Relaxed structures from a DFT study of N at the coherent interface of Cu(111) with two sheets of h-BN

They can include metastable forms and reference structures, such as a clean host or a free molecule. Learned potentials proposed many of the starting structures, and made any amorphous part.

A periodic cell (B24Cu83N25), relaxed in r2SCAN+rVV10 with the first 36 atoms held:
132
Lattice="7.5523 4.3603 0 -7.5523 4.3603 0 -1.2587 0.7267 21.7757" pbc="T T T"
B -1.233 2.163 15.722
B 1.284 2.163 15.722
N -2.492 2.89 15.715
N 0.026 2.89 15.715
N 2.543 2.89 15.715
B -5.009 4.343 15.722
B -2.492 4.343 15.722
B 0.026 4.343 15.722
B 2.543 4.343 15.722
B 5.06 4.344 15.722
N -6.268 5.07 15.715
N -3.751 5.07 15.715
N -1.233 5.07 15.715
N 1.284 5.07 15.715
N 3.802 5.07 15.715
N 6.319 5.07 15.715
B -3.751 6.523 15.722
B -1.233 6.523 15.722
B 1.284 6.523 15.722
B 3.802 6.523 15.722
N -2.491 7.25 15.715
N 0.026 7.25 15.715
N 2.543 7.25 15.715
B 0.026 8.704 15.722
Cu -2.492 2.89 18.837
Cu 0.026 2.89 18.837
Cu 2.543 2.89 18.837
Cu -6.268 5.07 18.837
Cu -3.751 5.07 18.837
Cu -1.233 5.07 18.837
Cu 1.284 5.07 18.837
Cu 3.802 5.07 18.837
Cu 6.319 5.07 18.837
Cu -2.491 7.25 18.837
Cu 0.026 7.25 18.837
Cu 2.543 7.25 18.837
Cu -2.499 2.893 1.145
Cu 0.022 2.895 1.148
Cu -1.24 5.073 1.15
Cu 3.795 5.073 1.15
Cu 6.312 5.069 1.148
Cu 2.535 2.894 1.154
Cu -6.278 5.075 1.153
Cu -3.758 5.075 1.152
Cu 1.277 5.074 1.151
Cu -2.5 7.253 1.151
Cu 0.017 7.253 1.154
Cu 2.534 7.253 1.152
Cu -1.241 2.166 3.197
Cu 1.276 2.169 3.214
Cu -5.021 4.349 3.209
Cu -2.503 4.348 3.205
Cu 0.016 4.349 3.207
Cu 5.05 4.347 3.207
Cu 2.533 4.352 3.211
Cu -3.761 6.531 3.213
Cu -1.247 6.526 3.211
Cu 1.272 6.527 3.213
Cu 3.791 6.529 3.205
Cu 0.015 8.706 3.214
Cu 0.018 1.439 5.263
Cu -3.76 3.621 5.263
Cu -1.239 3.618 5.256
Cu 1.278 3.629 5.267
Cu 3.788 3.626 5.269
Cu -5.016 5.799 5.279
Cu -2.516 5.792 5.28
Cu 0.009 5.802 5.269
Cu 2.534 5.818 5.28
Cu 5.055 5.799 5.256
Cu -1.248 7.974 5.267
Cu 1.278 7.979 5.279
Cu -2.477 2.879 7.282
Cu 0.019 2.902 7.313
Cu 2.526 2.89 7.317
Cu -6.304 5.089 7.327
Cu -1.237 5.068 7.311
Cu 1.293 5.099 7.315
Cu 3.8 5.072 7.312
Cu 6.304 5.066 7.313
Cu -2.515 7.226 7.315
Cu 0.015 7.262 7.317
Cu -5.023 2.931 7.364
Cu -3.794 5.059 7.363
N -4.216 3.884 8.966
Cu 1.264 2.185 9.334
Cu 2.558 4.327 9.348
Cu -1.213 6.515 9.348
Cu -0.006 8.707 9.334
Cu -1.21 2.147 9.354
Cu -2.417 4.334 9.375
Cu 5.056 4.313 9.355
Cu 0.048 4.359 9.355
Cu -3.76 6.512 9.36
Cu 1.287 6.534 9.361
Cu 3.845 6.46 9.375
N -1.215 2.15 12.431
N 1.302 2.149 12.419
B -2.474 2.877 12.422
B 0.044 2.877 12.422
B 2.561 2.877 12.413
N -4.992 4.33 12.429
N -2.474 4.33 12.426
N 0.044 4.33 12.435
N 2.561 4.33 12.432
N 5.079 4.329 12.435
B -6.248 5.055 12.416
B -3.735 5.054 12.416
B -1.215 5.056 12.422
B 1.303 5.056 12.419
B 3.82 5.057 12.421
B 6.337 5.056 12.422
N -3.733 6.509 12.41
N -1.215 6.51 12.432
N 1.303 6.511 12.41
N 3.82 6.511 12.425
B -2.473 7.237 12.419
B 0.043 7.237 12.413
B 2.562 7.24 12.416
N 0.044 8.69 12.419
Cu -1.235 2.164 20.873
Cu 1.282 2.164 20.875
Cu -5.012 4.345 20.874
Cu -2.492 4.344 20.872
Cu 0.026 4.344 20.872
Cu 2.542 4.342 20.874
Cu 5.059 4.342 20.872
Cu -3.752 6.524 20.873
Cu -1.233 6.524 20.874
Cu 1.283 6.524 20.873
Cu 3.8 6.523 20.872
Cu 0.023 8.705 20.875

A slab (B24Cu84N25), relaxed in r2SCAN+rVV10 with the first 36 atoms held:
133
Lattice="7.5523 4.3603 0 -7.5523 4.3603 0 0 0 31.69" pbc="T T F"
B -1.234 2.165 9.799
B 1.283 2.165 9.799
N -2.493 2.891 9.792
N 0.024 2.891 9.792
N 2.542 2.891 9.792
B -5.011 4.345 9.799
B -2.493 4.345 9.799
B 0.024 4.345 9.799
B 2.542 4.345 9.799
B 5.059 4.345 9.799
N -6.269 5.071 9.792
N -3.752 5.072 9.792
N -1.234 5.072 9.792
N 1.283 5.072 9.792
N 3.801 5.072 9.792
N 6.318 5.072 9.792
B -3.752 6.525 9.799
B -1.234 6.525 9.799
B 1.283 6.525 9.799
B 3.801 6.525 9.799
N -2.493 7.251 9.792
N 0.024 7.252 9.792
N 2.542 7.252 9.792
B 0.024 8.705 9.799
Cu -2.493 2.891 12.914
Cu 0.024 2.891 12.914
Cu 2.542 2.891 12.914
Cu -6.269 5.071 12.914
Cu -3.752 5.072 12.914
Cu -1.234 5.072 12.914
Cu 1.283 5.072 12.914
Cu 3.801 5.072 12.914
Cu 6.318 5.072 12.914
Cu -2.493 7.251 12.914
Cu 0.024 7.252 12.914
Cu 2.542 7.252 12.914
B -1.235 0.714 6.499
N -3.752 2.167 6.497
N -1.235 2.167 6.497
N 1.283 2.167 6.497
B -5.011 2.894 6.499
B -2.494 2.894 6.499
B 0.024 2.894 6.499
B 2.541 2.894 6.499
N -7.528 4.347 6.497
N -5.011 4.348 6.497
N -2.494 4.348 6.497
N 0.024 4.348 6.497
N 2.541 4.348 6.497
N 5.059 4.347 6.497
B -6.27 5.074 6.499
B -3.752 5.074 6.499
B -1.235 5.074 6.499
B 1.283 5.074 6.5
B 3.8 5.074 6.499
N -3.752 6.528 6.497
N -1.235 6.528 6.497
N 1.283 6.528 6.497
B -2.494 7.254 6.499
B 0.024 7.254 6.499
Cu -1.235 2.165 14.949
Cu 1.284 2.165 14.948
Cu -7.527 4.345 14.946
Cu -5.01 4.346 14.948
Cu -2.493 4.345 14.949
Cu 0.024 4.343 14.945
Cu 2.542 4.345 14.949
Cu 5.059 4.346 14.948
Cu -3.75 6.526 14.946
Cu -1.234 6.525 14.948
Cu 1.283 6.524 14.948
Cu 3.799 6.526 14.945
Cu -2.489 1.441 16.998
Cu 0.03 1.441 16.995
Cu -6.264 3.621 16.995
Cu -3.745 3.619 16.999
Cu -1.227 3.622 17
Cu 1.287 3.623 16.999
Cu 3.806 3.62 16.999
Cu -5.004 5.802 16.996
Cu -2.489 5.802 16.999
Cu 0.03 5.8 16.998
Cu 2.549 5.802 17
Cu -1.229 7.981 16.996
Cu -1.229 0.714 19.051
Cu -5.006 2.894 19.056
Cu -2.484 2.895 19.055
Cu 0.03 2.894 19.056
Cu 2.544 2.893 19.055
Cu -6.265 5.074 19.051
Cu -3.75 5.073 19.055
Cu -1.231 5.079 19.055
Cu 1.29 5.077 19.055
Cu 3.809 5.071 19.055
Cu -2.488 7.255 19.056
Cu 0.03 7.255 19.051
Cu -3.743 2.164 21.107
Cu -1.227 2.162 21.114
Cu 1.284 2.161 21.115
Cu -7.524 4.347 21.111
Cu -5.013 4.347 21.115
Cu -2.489 4.348 21.11
Cu 2.546 4.346 21.11
Cu 5.069 4.347 21.115
Cu 0.029 4.352 21.107
Cu -3.753 6.524 21.108
Cu -1.228 6.532 21.115
Cu 1.284 6.533 21.114
Cu -3.753 3.626 23.148
Cu -1.227 3.613 23.147
Cu 1.29 3.613 23.148
Cu 3.816 3.627 23.148
Cu -2.478 5.807 23.148
Cu 2.541 5.807 23.147
Cu -2.482 1.439 23.173
Cu 0.031 1.432 23.181
Cu -6.272 3.626 23.181
Cu -5.005 5.801 23.171
Cu 0.031 5.808 23.173
Cu -1.218 7.988 23.184
Cu -4.987 2.886 25.186
Cu -2.506 2.912 25.18
Cu 0.032 2.914 25.186
Cu 2.571 2.914 25.182
Cu -1.231 5.049 25.18
Cu -3.717 5.086 25.182
Cu 1.294 5.05 25.18
Cu 3.783 5.085 25.18
Cu -2.502 7.246 25.187
Cu -1.301 0.756 25.293
Cu -6.181 5.122 25.284
Cu 0.03 7.171 25.294
N -7.51 4.355 26.254

A slab (B24Cu84N25), relaxed in r2SCAN+rVV10 with the first 36 atoms held:
133
Lattice="7.5523 4.3603 0 -7.5523 4.3603 0 0 0 31.69" pbc="T T F"
B -1.234 2.165 9.799
B 1.283 2.165 9.799
N -2.493 2.891 9.792
N 0.024 2.891 9.792
N 2.542 2.891 9.792
B -5.011 4.345 9.799
B -2.493 4.345 9.799
B 0.024 4.345 9.799
B 2.542 4.345 9.799
B 5.059 4.345 9.799
N -6.269 5.071 9.792
N -3.752 5.072 9.792
N -1.234 5.072 9.792
N 1.283 5.072 9.792
N 3.801 5.072 9.792
N 6.318 5.072 9.792
B -3.752 6.525 9.799
B -1.234 6.525 9.799
B 1.283 6.525 9.799
B 3.801 6.525 9.799
N -2.493 7.251 9.792
N 0.024 7.252 9.792
N 2.542 7.252 9.792
B 0.024 8.705 9.799
Cu -2.493 2.891 12.914
Cu 0.024 2.891 12.914
Cu 2.542 2.891 12.914
Cu -6.269 5.071 12.914
Cu -3.752 5.072 12.914
Cu -1.234 5.072 12.914
Cu 1.283 5.072 12.914
Cu 3.801 5.072 12.914
Cu 6.318 5.072 12.914
Cu -2.493 7.251 12.914
Cu 0.024 7.252 12.914
Cu 2.542 7.252 12.914
B -1.235 0.714 6.502
N -3.752 2.168 6.5
N -1.235 2.168 6.5
N 1.283 2.168 6.5
B -5.011 2.894 6.502
B -2.494 2.894 6.502
B 0.024 2.894 6.502
B 2.541 2.894 6.502
N -7.528 4.348 6.5
N -5.011 4.348 6.5
N -2.493 4.348 6.5
N 0.024 4.348 6.5
N 2.541 4.348 6.5
N 5.059 4.348 6.5
B -6.27 5.074 6.502
B -3.752 5.074 6.502
B -1.235 5.074 6.502
B 1.283 5.074 6.502
B 3.8 5.074 6.502
N -3.752 6.528 6.5
N -1.235 6.528 6.5
N 1.283 6.528 6.5
B -2.493 7.255 6.502
B 0.024 7.255 6.502
Cu -3.751 2.165 14.948
Cu -1.234 2.165 14.947
Cu 1.283 2.164 14.948
Cu -5.011 4.346 14.948
Cu -2.492 4.345 14.946
Cu 0.024 4.345 14.946
Cu 2.543 4.346 14.948
Cu 5.06 4.344 14.948
Cu -3.753 6.525 14.949
Cu -1.234 6.526 14.948
Cu 1.285 6.525 14.948
Cu 0.024 8.704 14.948
Cu -2.487 1.442 16.996
Cu 0.029 1.442 16.996
Cu -6.264 3.622 16.999
Cu -3.745 3.622 16.996
Cu -1.229 3.621 16.998
Cu 1.288 3.622 16.996
Cu 3.806 3.621 16.999
Cu -5.005 5.801 17.002
Cu -2.488 5.8 16.996
Cu 0.03 5.801 16.996
Cu 2.547 5.802 17
Cu -1.23 7.982 17.002
Cu -1.229 0.718 19.057
Cu -5.003 2.895 19.052
Cu -2.487 2.895 19.055
Cu 0.029 2.895 19.055
Cu 2.546 2.896 19.054
Cu -6.265 5.074 19.053
Cu -3.743 5.073 19.057
Cu -1.229 5.074 19.055
Cu 1.286 5.073 19.057
Cu 3.807 5.076 19.052
Cu -2.489 7.254 19.053
Cu 0.03 7.253 19.054
Cu -3.749 2.166 21.109
Cu -1.23 2.171 21.119
Cu 1.287 2.168 21.11
Cu -7.524 4.35 21.108
Cu -5.006 4.347 21.108
Cu -2.485 4.345 21.119
Cu 0.026 4.346 21.122
Cu 2.545 4.345 21.11
Cu 5.063 4.348 21.108
Cu -3.745 6.526 21.108
Cu -1.23 6.527 21.11
Cu 1.285 6.528 21.11
Cu -6.262 3.624 23.144
Cu 3.809 3.622 23.144
Cu -2.493 1.45 23.168
Cu 0.037 1.453 23.169
Cu -3.741 3.612 23.167
Cu -1.228 3.622 23.192
Cu 1.286 3.612 23.17
Cu -4.992 5.796 23.152
Cu -2.474 5.802 23.169
Cu 0.021 5.804 23.17
Cu 2.54 5.797 23.152
Cu -1.227 7.995 23.152
Cu -1.226 0.71 25.192
Cu 2.581 2.879 25.178
Cu 5.069 2.929 25.177
Cu -6.231 5.061 25.177
Cu -3.749 5.08 25.192
Cu 1.301 5.082 25.192
Cu 3.779 5.057 25.179
Cu 2.519 7.24 25.179
Cu 0.033 7.292 25.178
Cu -2.577 2.843 25.303
Cu 0.122 2.852 25.31
Cu -1.22 5.176 25.309
N -1.235 3.618 26.244

A slab (B24Cu84N25), relaxed in r2SCAN+rVV10 with the first 36 atoms held:
133
Lattice="7.5523 4.3603 0 -7.5523 4.3603 0 0 0 31.69" pbc="T T F"
B -1.234 2.165 9.799
B 1.283 2.165 9.799
N -2.493 2.891 9.792
N 0.024 2.891 9.792
N 2.542 2.891 9.792
B -5.011 4.345 9.799
B -2.493 4.345 9.799
B 0.024 4.345 9.799
B 2.542 4.345 9.799
B 5.059 4.345 9.799
N -6.269 5.071 9.792
N -3.752 5.072 9.792
N -1.234 5.072 9.792
N 1.283 5.072 9.792
N 3.801 5.072 9.792
N 6.318 5.072 9.792
B -3.752 6.525 9.799
B -1.234 6.525 9.799
B 1.283 6.525 9.799
B 3.801 6.525 9.799
N -2.493 7.251 9.792
N 0.024 7.252 9.792
N 2.542 7.252 9.792
B 0.024 8.705 9.799
Cu -2.493 2.891 12.914
Cu 0.024 2.891 12.914
Cu 2.542 2.891 12.914
Cu -6.269 5.071 12.914
Cu -3.752 5.072 12.914
Cu -1.234 5.072 12.914
Cu 1.283 5.072 12.914
Cu 3.801 5.072 12.914
Cu 6.318 5.072 12.914
Cu -2.493 7.251 12.914
Cu 0.024 7.252 12.914
Cu 2.542 7.252 12.914
N -1.234 2.165 6.508
N 1.283 2.165 6.508
B -2.493 2.892 6.51
B 0.024 2.892 6.51
B 2.542 2.892 6.51
N -5.011 4.345 6.508
N -2.493 4.345 6.508
N 0.024 4.345 6.508
N 2.542 4.345 6.508
N 5.059 4.345 6.508
B -6.269 5.072 6.51
B -3.752 5.072 6.51
B -1.234 5.072 6.51
B 1.283 5.072 6.51
B 3.8 5.072 6.51
B 6.318 5.072 6.51
N -3.752 6.525 6.508
N -1.234 6.525 6.508
N 1.283 6.525 6.508
N 3.8 6.525 6.508
B -2.493 7.252 6.51
B 0.024 7.252 6.51
B 2.542 7.252 6.51
N 0.024 8.705 6.508
Cu -1.235 2.164 14.949
Cu 1.282 2.166 14.946
Cu -5.011 4.346 14.948
Cu -2.493 4.345 14.946
Cu 0.025 4.346 14.949
Cu 2.542 4.345 14.95
Cu 5.059 4.344 14.946
Cu -3.753 6.526 14.949
Cu -1.234 6.526 14.949
Cu 1.284 6.526 14.946
Cu 3.801 6.525 14.949
Cu 0.024 8.706 14.95
Cu -2.489 1.441 16.999
Cu 0.031 1.443 17.001
Cu -6.265 3.62 17
Cu -3.747 3.622 16.997
Cu -1.23 3.622 16.996
Cu 1.289 3.62 17
Cu 3.807 3.623 17.001
Cu -5.007 5.802 16.999
Cu -2.489 5.802 16.996
Cu 0.03 5.803 16.997
Cu 2.545 5.802 17
Cu -1.231 7.984 17
Cu -1.228 0.718 19.056
Cu -5.006 2.895 19.057
Cu -2.489 2.896 19.052
Cu 0.028 2.895 19.057
Cu 2.549 2.896 19.056
Cu -6.262 5.072 19.056
Cu -3.747 5.075 19.052
Cu -1.231 5.075 19.052
Cu 1.284 5.073 19.056
Cu 3.803 5.08 19.056
Cu -2.489 7.255 19.057
Cu 0.025 7.254 19.056
Cu -3.746 2.173 21.116
Cu -1.234 2.173 21.115
Cu 1.291 2.166 21.108
Cu -7.525 4.347 21.111
Cu -5.002 4.348 21.116
Cu -2.491 4.348 21.112
Cu 0.021 4.348 21.116
Cu 2.544 4.349 21.111
Cu 5.062 4.353 21.108
Cu -3.746 6.523 21.115
Cu -1.235 6.523 21.116
Cu 1.281 6.525 21.109
Cu 0.022 1.448 23.148
Cu -6.255 3.627 23.149
Cu 1.28 3.628 23.149
Cu 3.807 3.614 23.148
Cu 2.555 5.808 23.149
Cu -1.229 7.974 23.149
Cu -2.488 1.449 23.174
Cu -3.737 3.628 23.185
Cu -1.238 3.628 23.182
Cu -5.001 5.8 23.174
Cu -2.488 5.793 23.182
Cu 0.028 5.802 23.172
Cu 0.046 2.888 25.188
Cu 2.527 2.913 25.181
Cu -6.289 5.087 25.181
Cu 1.316 5.087 25.183
Cu 3.802 5.051 25.182
Cu 6.328 5.051 25.182
Cu 2.531 7.247 25.189
Cu -2.487 7.276 25.188
Cu 0.052 7.275 25.183
Cu -2.489 2.813 25.295
Cu -3.821 5.119 25.295
Cu -1.148 5.123 25.286
N -2.478 4.357 26.256

A slab (B24Cu84N25), relaxed in r2SCAN+rVV10 with the first 36 atoms held:
133
Lattice="7.5523 4.3603 0 -7.5523 4.3603 0 0 0 31.69" pbc="T T F"
B -1.234 2.165 9.799
B 1.283 2.165 9.799
N -2.493 2.891 9.792
N 0.024 2.891 9.792
N 2.542 2.891 9.792
B -5.011 4.345 9.799
B -2.493 4.345 9.799
B 0.024 4.345 9.799
B 2.542 4.345 9.799
B 5.059 4.345 9.799
N -6.269 5.071 9.792
N -3.752 5.072 9.792
N -1.234 5.072 9.792
N 1.283 5.072 9.792
N 3.801 5.072 9.792
N 6.318 5.072 9.792
B -3.752 6.525 9.799
B -1.234 6.525 9.799
B 1.283 6.525 9.799
B 3.801 6.525 9.799
N -2.493 7.251 9.792
N 0.024 7.252 9.792
N 2.542 7.252 9.792
B 0.024 8.705 9.799
Cu -2.493 2.891 12.914
Cu 0.024 2.891 12.914
Cu 2.542 2.891 12.914
Cu -6.269 5.071 12.914
Cu -3.752 5.072 12.914
Cu -1.234 5.072 12.914
Cu 1.283 5.072 12.914
Cu 3.801 5.072 12.914
Cu 6.318 5.072 12.914
Cu -2.493 7.251 12.914
Cu 0.024 7.252 12.914
Cu 2.542 7.252 12.914
N 1.284 2.163 5.653
B 1.284 0.764 6.451
N -1.233 2.151 6.481
B -5.006 2.905 6.487
B -2.48 2.879 6.487
B 0.073 2.862 6.451
B 2.496 2.862 6.451
N -4.999 4.349 6.481
N -2.481 4.337 6.497
N 0.036 4.349 6.481
N 2.533 4.349 6.481
N 5.049 4.337 6.497
B -3.739 5.063 6.48
B -1.218 5.065 6.487
B 1.284 5.083 6.48
B 3.787 5.065 6.487
B 6.308 5.063 6.48
N -3.75 6.512 6.481
N -1.233 6.523 6.503
N 1.284 6.536 6.497
N 3.802 6.523 6.503
B -2.503 7.239 6.487
B 0.022 7.265 6.487
N 0.015 8.709 6.481
N 1.284 2.163 7.219
Cu -1.235 2.165 14.944
Cu 1.283 2.165 14.943
Cu -5.011 4.345 14.944
Cu -2.493 4.345 14.944
Cu 0.024 4.345 14.943
Cu 2.542 4.345 14.943
Cu 5.059 4.345 14.944
Cu -3.752 6.525 14.944
Cu -1.235 6.525 14.944
Cu 1.283 6.525 14.944
Cu 3.8 6.525 14.944
Cu 0.024 8.705 14.944
Cu -2.488 1.441 16.994
Cu 0.029 1.441 16.994
Cu -6.264 3.621 16.994
Cu -3.747 3.621 16.994
Cu -1.229 3.621 16.994
Cu 1.288 3.621 16.994
Cu 3.805 3.621 16.994
Cu -5.006 5.801 16.994
Cu -2.488 5.801 16.994
Cu 0.029 5.801 16.994
Cu 2.547 5.801 16.994
Cu -1.229 7.982 16.994
Cu -1.231 0.713 19.05
Cu -5.007 2.893 19.05
Cu -2.49 2.893 19.05
Cu 0.028 2.893 19.05
Cu 2.545 2.893 19.051
Cu -6.266 5.074 19.051
Cu -3.749 5.074 19.05
Cu -1.231 5.074 19.05
Cu 1.286 5.074 19.05
Cu 3.804 5.074 19.05
Cu -2.49 7.254 19.05
Cu 0.027 7.254 19.05
Cu -3.749 2.167 21.107
Cu -1.232 2.167 21.108
Cu 1.286 2.167 21.108
Cu -7.525 4.347 21.108
Cu -5.008 4.347 21.108
Cu -2.49 4.347 21.107
Cu 0.027 4.347 21.107
Cu 2.545 4.347 21.108
Cu 5.062 4.347 21.108
Cu -3.749 6.527 21.108
Cu -1.231 6.527 21.107
Cu 1.286 6.527 21.107
Cu -2.485 1.443 23.159
Cu 0.032 1.443 23.159
Cu -6.261 3.623 23.159
Cu -3.744 3.623 23.159
Cu -1.226 3.623 23.159
Cu 1.291 3.623 23.159
Cu 3.809 3.623 23.159
Cu -5.002 5.803 23.159
Cu -2.485 5.803 23.159
Cu 0.033 5.803 23.159
Cu 2.55 5.803 23.159
Cu -1.226 7.983 23.159
Cu -1.227 0.716 25.197
Cu -5.003 2.896 25.197
Cu -2.486 2.896 25.197
Cu 0.032 2.896 25.197
Cu 2.549 2.896 25.197
Cu -6.262 5.076 25.197
Cu -3.744 5.076 25.197
Cu -1.227 5.076 25.197
Cu 1.291 5.076 25.197
Cu 3.808 5.076 25.197
Cu -2.486 7.256 25.197
Cu 0.032 7.256 25.197

A slab (B24Cu84N25), relaxed in r2SCAN+rVV10 with the first 36 atoms held:
133
Lattice="7.5523 4.3603 0 -7.5523 4.3603 0 0 0 31.69" pbc="T T F"
B -1.234 2.165 9.799
B 1.283 2.165 9.799
N -2.493 2.891 9.792
N 0.024 2.891 9.792
N 2.542 2.891 9.792
B -5.011 4.345 9.799
B -2.493 4.345 9.799
B 0.024 4.345 9.799
B 2.542 4.345 9.799
B 5.059 4.345 9.799
N -6.269 5.071 9.792
N -3.752 5.072 9.792
N -1.234 5.072 9.792
N 1.283 5.072 9.792
N 3.801 5.072 9.792
N 6.318 5.072 9.792
B -3.752 6.525 9.799
B -1.234 6.525 9.799
B 1.283 6.525 9.799
B 3.801 6.525 9.799
N -2.493 7.251 9.792
N 0.024 7.252 9.792
N 2.542 7.252 9.792
B 0.024 8.705 9.799
Cu -2.493 2.891 12.914
Cu 0.024 2.891 12.914
Cu 2.542 2.891 12.914
Cu -6.269 5.071 12.914
Cu -3.752 5.072 12.914
Cu -1.234 5.072 12.914
Cu 1.283 5.072 12.914
Cu 3.801 5.072 12.914
Cu 6.318 5.072 12.914
Cu -2.493 7.251 12.914
Cu 0.024 7.252 12.914
Cu 2.542 7.252 12.914
N -1.234 6.525 5.645
B -1.234 5.126 6.442
B -2.445 7.224 6.442
B -0.023 7.224 6.442
B -1.234 0.724 6.47
N -1.234 2.177 6.486
N 1.283 2.164 6.492
B -2.496 2.906 6.477
B 0.028 2.906 6.477
B 2.553 2.88 6.477
N -5.021 4.338 6.486
N 2.553 4.338 6.486
N -2.503 4.35 6.471
N 0.035 4.35 6.471
N 5.07 4.35 6.471
B -6.284 5.067 6.477
B -3.763 5.065 6.469
B 1.295 5.064 6.47
B 3.816 5.067 6.477
N -3.752 6.513 6.471
N 1.283 6.513 6.471
N 3.801 6.525 6.492
B 2.531 7.241 6.476
N 0.014 8.711 6.471
N -1.234 6.525 7.211
Cu -1.235 2.165 14.944
Cu 1.283 2.165 14.944
Cu -5.011 4.345 14.944
Cu -2.493 4.345 14.943
Cu 0.024 4.345 14.943
Cu 2.542 4.345 14.943
Cu 5.059 4.345 14.943
Cu -3.752 6.525 14.944
Cu -1.235 6.525 14.943
Cu 1.283 6.525 14.943
Cu 3.8 6.525 14.944
Cu 0.024 8.705 14.944
Cu -2.488 1.441 16.994
Cu 0.029 1.441 16.994
Cu -6.265 3.621 16.994
Cu -3.747 3.621 16.994
Cu -1.23 3.621 16.994
Cu 1.288 3.621 16.994
Cu 3.805 3.621 16.994
Cu -5.006 5.801 16.994
Cu -2.488 5.801 16.994
Cu 0.029 5.801 16.994
Cu 2.546 5.801 16.994
Cu -1.23 7.981 16.994
Cu -1.232 0.713 19.05
Cu -5.008 2.893 19.05
Cu -2.49 2.893 19.05
Cu 0.027 2.893 19.05
Cu 2.545 2.893 19.05
Cu -6.266 5.073 19.05
Cu -3.749 5.074 19.05
Cu -1.232 5.074 19.05
Cu 1.286 5.074 19.05
Cu 3.803 5.073 19.05
Cu -2.49 7.254 19.051
Cu 0.027 7.254 19.05
Cu -3.749 2.166 21.107
Cu -1.232 2.167 21.107
Cu 1.286 2.166 21.107
Cu -7.525 4.347 21.108
Cu -5.008 4.347 21.107
Cu -2.49 4.347 21.108
Cu 0.027 4.347 21.107
Cu 2.544 4.347 21.107
Cu 5.062 4.347 21.108
Cu -3.749 6.527 21.108
Cu -1.232 6.527 21.108
Cu 1.286 6.527 21.107
Cu -2.485 1.443 23.159
Cu 0.032 1.443 23.159
Cu -6.261 3.623 23.159
Cu -3.744 3.623 23.159
Cu -1.226 3.623 23.159
Cu 1.291 3.623 23.159
Cu 3.808 3.623 23.159
Cu -5.003 5.803 23.159
Cu -2.485 5.803 23.159
Cu 0.032 5.803 23.159
Cu 2.55 5.803 23.159
Cu -1.227 7.983 23.159
Cu -1.227 0.716 25.197
Cu -5.003 2.896 25.197
Cu -2.486 2.896 25.197
Cu 0.032 2.896 25.197
Cu 2.549 2.896 25.197
Cu -6.262 5.076 25.197
Cu -3.745 5.076 25.197
Cu -1.227 5.076 25.197
Cu 1.29 5.076 25.197
Cu 3.808 5.076 25.197
Cu -2.486 7.256 25.197
Cu 0.032 7.256 25.197
